Relaxed structures: Pnma Sr3SiO(100) on R-3c GaF3(10-14)

1 cell of Sr3SiO(100) on 2 of GaF3(10-14), with [001] along [20-2-1]; the film is strained by −0.3% and −4.0% in the plane and +1.4% along its normal. The learned potential PET-MAD placed the film on the substrate, for up to three pairs of terminations. DFT then relaxed up to 6 Å on each side of the interface, with the rest of the substrate held and the rest of the film rigid, and the same atoms of each slab alone.

The interface (84 F, 28 Ga, 14 O, 14 Si and 42 Sr atoms), relaxed in r2SCAN+rVV10:
182
Lattice="0 7.1002 0 -9.6583 0 0 0 0 57.6" pbc="T T F"
F -8.774 5.488 7.119
F -3.945 5.488 7.119
F -5.747 1.962 7.153
F -0.917 1.962 7.153
Ga -4.881 1.603 8.607
Ga -0.052 1.603 8.607
Ga -9.604 5.149 8.598
Ga -4.775 5.149 8.598
F -8.992 3.361 8.705
F -4.162 3.361 8.705
F -5.481 6.912 8.703
F -0.652 6.912 8.703
F -8.123 1.047 9.443
F -3.294 1.047 9.443
F -6.359 4.604 9.444
F -1.53 4.604 9.444
F -5.763 1.953 10.226
F -0.934 1.953 10.226
F -8.719 5.499 10.214
F -3.89 5.499 10.214
Ga -7.271 1.333 11.141
Ga -2.442 1.333 11.141
Ga -7.218 4.882 11.141
Ga -2.388 4.882 11.141
F -7.891 3.12 11.164
F -3.062 3.12 11.164
F -6.599 6.668 11.167
F -1.77 6.668 11.167
F -8.796 0.761 12.07
F -3.967 0.761 12.07
F -5.687 4.313 12.065
F -0.858 4.313 12.065
F -6.365 1.643 12.784
F -1.536 1.643 12.784
F -8.122 5.193 12.784
F -3.293 5.193 12.784
Ga -4.829 1.063 13.726
Ga 0 1.063 13.726
F -9.001 2.838 13.726
F -4.172 2.838 13.726
Ga -4.829 4.613 13.726
Ga 0 4.613 13.726
F -5.487 6.388 13.726
F -0.657 6.388 13.726
F -8.122 0.483 14.668
F -3.293 0.483 14.668
F -6.365 4.033 14.668
F -1.536 4.033 14.668
F -5.708 1.377 15.373
F -0.879 1.377 15.373
F -8.78 4.927 15.373
F -3.95 4.927 15.373
Ga -7.244 0.797 16.315
Ga -2.415 0.797 16.315
F -7.901 2.572 16.315
F -3.072 2.572 16.315
Ga -7.244 4.347 16.315
Ga -2.415 4.347 16.315
F -6.586 6.122 16.315
F -1.757 6.122 16.315
F -8.78 0.217 17.257
F -3.95 0.217 17.257
F -5.708 3.767 17.257
F -0.879 3.767 17.257
F -6.365 1.111 17.962
F -1.536 1.111 17.962
F -8.122 4.661 17.962
F -3.293 4.661 17.962
Ga -4.829 0.531 18.904
Ga 0 0.531 18.904
F -9.001 2.306 18.904
F -4.172 2.306 18.904
Ga -4.829 4.081 18.904
Ga 0 4.081 18.904
F -5.487 5.856 18.904
F -0.657 5.856 18.904
F -3.289 0.091 19.911
F -1.531 3.631 19.91
F -8.17 6.885 19.865
F -6.305 3.59 20.014
F -0.849 0.965 20.462
F -3.961 4.556 20.503
F -5.636 0.741 20.589
F -8.819 4.311 20.592
F -7.917 1.915 21.125
Ga -7.193 0.203 21.378
Ga -2.311 0.52 21.534
F -3.006 2.274 21.49
Ga -2.479 4.08 21.517
F -1.736 5.811 21.501
Ga -7.394 3.648 21.635
F -7.008 5.518 21.829
F -3.57 0.102 22.736
F -5.887 3.352 22.715
F -1.092 3.708 22.697
F -0.932 1.076 22.845
F -6.914 0.708 23.045
F -3.524 4.325 23.077
F -8.415 3.206 23.192
Ga -0.47 2.527 23.979
Ga -4.973 4.037 24.282
F -5.364 5.853 24.258
F -1.183 6.22 24.695
F -4.605 2.063 24.855
F -8.054 6.121 24.868
F -1.924 2.072 25.01
Sr -3.331 6.993 25.079
F -9.112 1.524 25.182
Sr -6.822 1.119 25.299
F -0.114 3.935 25.297
F -6.388 3.612 25.407
F -3.75 4.431 25.642
Ga -9.532 5.792 25.875
Sr -0.032 2.621 27.406
Sr -4.719 2.974 27.405
Ga -6.968 5.972 27.555
O -7.235 2.614 28.077
O -2.365 2.743 28.201
Si -9.33 6.173 28.157
Si -4.856 6.481 28.174
Sr -2.428 4.6 29.546
Sr -7.289 1.022 29.834
Sr -2.345 1.168 29.892
Sr -7.152 4.17 29.896
Si -4.792 2.655 31.561
Sr -9.64 5.947 31.647
O -7.247 6.18 31.628
O -2.388 6.231 31.555
Sr -4.824 6.544 31.633
Si -9.623 2.671 31.699
Sr -6.938 4.307 33.223
Sr -2.677 4.301 33.218
Sr -7.507 0.753 33.566
Sr -2.111 0.754 33.565
Sr -9.634 3.128 35.134
Si -4.802 6.243 35.061
O -7.222 2.704 35.194
O -2.391 2.706 35.195
Sr -4.805 2.283 35.254
Si -9.639 6.269 35.329
Sr -6.932 4.654 36.825
Sr -2.669 4.655 36.821
Sr -7.501 1.103 37.17
Sr -2.102 1.107 37.17
Si -4.812 2.718 38.662
Sr -9.634 5.832 38.737
O -7.22 6.256 38.798
O -2.392 6.255 38.796
Si -9.634 2.692 38.935
Sr -4.805 6.677 38.855
Sr -6.938 4.307 40.429
Sr -2.677 4.301 40.424
Sr -7.507 0.753 40.772
Sr -2.111 0.754 40.77
Sr -9.634 3.128 42.34
Si -4.802 6.243 42.267
O -7.222 2.704 42.4
O -2.391 2.706 42.401
Sr -4.805 2.283 42.46
Si -9.639 6.269 42.535
Sr -6.932 4.654 44.031
Sr -2.669 4.655 44.027
Sr -7.501 1.103 44.376
Sr -2.102 1.107 44.376
Si -4.805 2.7 45.78
Sr -9.631 5.88 46.027
O -7.205 6.269 45.971
O -2.4 6.27 45.969
Sr -4.801 6.667 45.993
Si -9.632 2.638 46.176
Sr -2.654 4.25 47.56
Sr -6.951 4.252 47.561
Sr -7.365 0.776 48.035
Sr -2.236 0.776 48.034
Si -4.8 6.235 49.278
Si -9.635 6.08 49.384
O -7.143 2.933 49.649
O -2.469 2.931 49.648
Sr -9.633 2.74 49.689
Sr -4.804 2.269 50.056
Sr -7.146 5.08 50.896
Sr -2.46 5.079 50.898

The strained slab of Pnma Sr3SiO(100) alone (14 O, 14 Si and 42 Sr atoms), relaxed in r2SCAN+rVV10:
70
Lattice="0 7.1002 0 -9.6583 0 0 0 0 38.4" pbc="T T F"
Sr -7.338 0.418 7.08
Sr -2.411 0.418 7.08
Sr -0.045 3.189 8.07
O -7.352 2.543 8.361
O -2.398 2.543 8.36
Sr -4.875 2.775 8.357
Si -4.875 6.522 8.615
Si -0.045 6.389 8.677
Sr -7.15 4.707 9.988
Sr -2.599 4.707 9.986
Sr -7.53 1.232 10.428
Sr -2.218 1.232 10.427
Si -4.875 2.865 11.812
Sr -0.045 5.966 12.019
O -7.298 6.329 12.019
O -2.45 6.328 12.018
Sr -4.874 6.71 11.979
Si -0.045 2.823 12.15
Sr -7.004 4.411 13.625
Sr -2.743 4.405 13.621
Sr -7.573 0.857 13.968
Sr -2.178 0.858 13.967
Sr -0.042 3.232 15.536
Si -4.868 6.347 15.463
O -7.289 2.808 15.596
O -2.457 2.81 15.597
Sr -4.871 2.387 15.656
Si -0.047 6.373 15.731
Sr -6.998 4.757 17.227
Sr -2.735 4.759 17.223
Sr -7.567 1.207 17.572
Sr -2.168 1.211 17.572
Si -4.878 2.822 19.064
Sr -0.042 5.936 19.139
O -7.286 6.36 19.201
O -2.458 6.359 19.198
Si -0.042 2.796 19.337
Sr -4.872 6.781 19.257
Sr -7.004 4.411 20.831
Sr -2.743 4.405 20.826
Sr -7.573 0.857 21.174
Sr -2.178 0.858 21.173
Sr -0.042 3.232 22.742
Si -4.868 6.347 22.669
O -7.289 2.808 22.802
O -2.457 2.81 22.803
Sr -4.871 2.387 22.862
Si -0.047 6.373 22.937
Sr -6.998 4.757 24.433
Sr -2.735 4.759 24.429
Sr -7.567 1.207 24.778
Sr -2.168 1.211 24.778
Si -4.872 2.804 26.182
Sr -0.039 5.984 26.429
O -7.272 6.373 26.373
O -2.466 6.374 26.372
Sr -4.867 6.771 26.395
Si -0.041 2.742 26.579
Sr -7.018 4.355 27.963
Sr -2.72 4.354 27.962
Sr -7.431 0.88 28.437
Sr -2.303 0.88 28.436
Si -4.866 6.338 29.68
Si -0.043 6.183 29.786
Sr -0.041 2.844 30.091
O -7.209 3.037 30.051
O -2.535 3.035 30.051
Sr -4.87 2.373 30.458
Sr -7.213 5.184 31.298
Sr -2.526 5.183 31.3
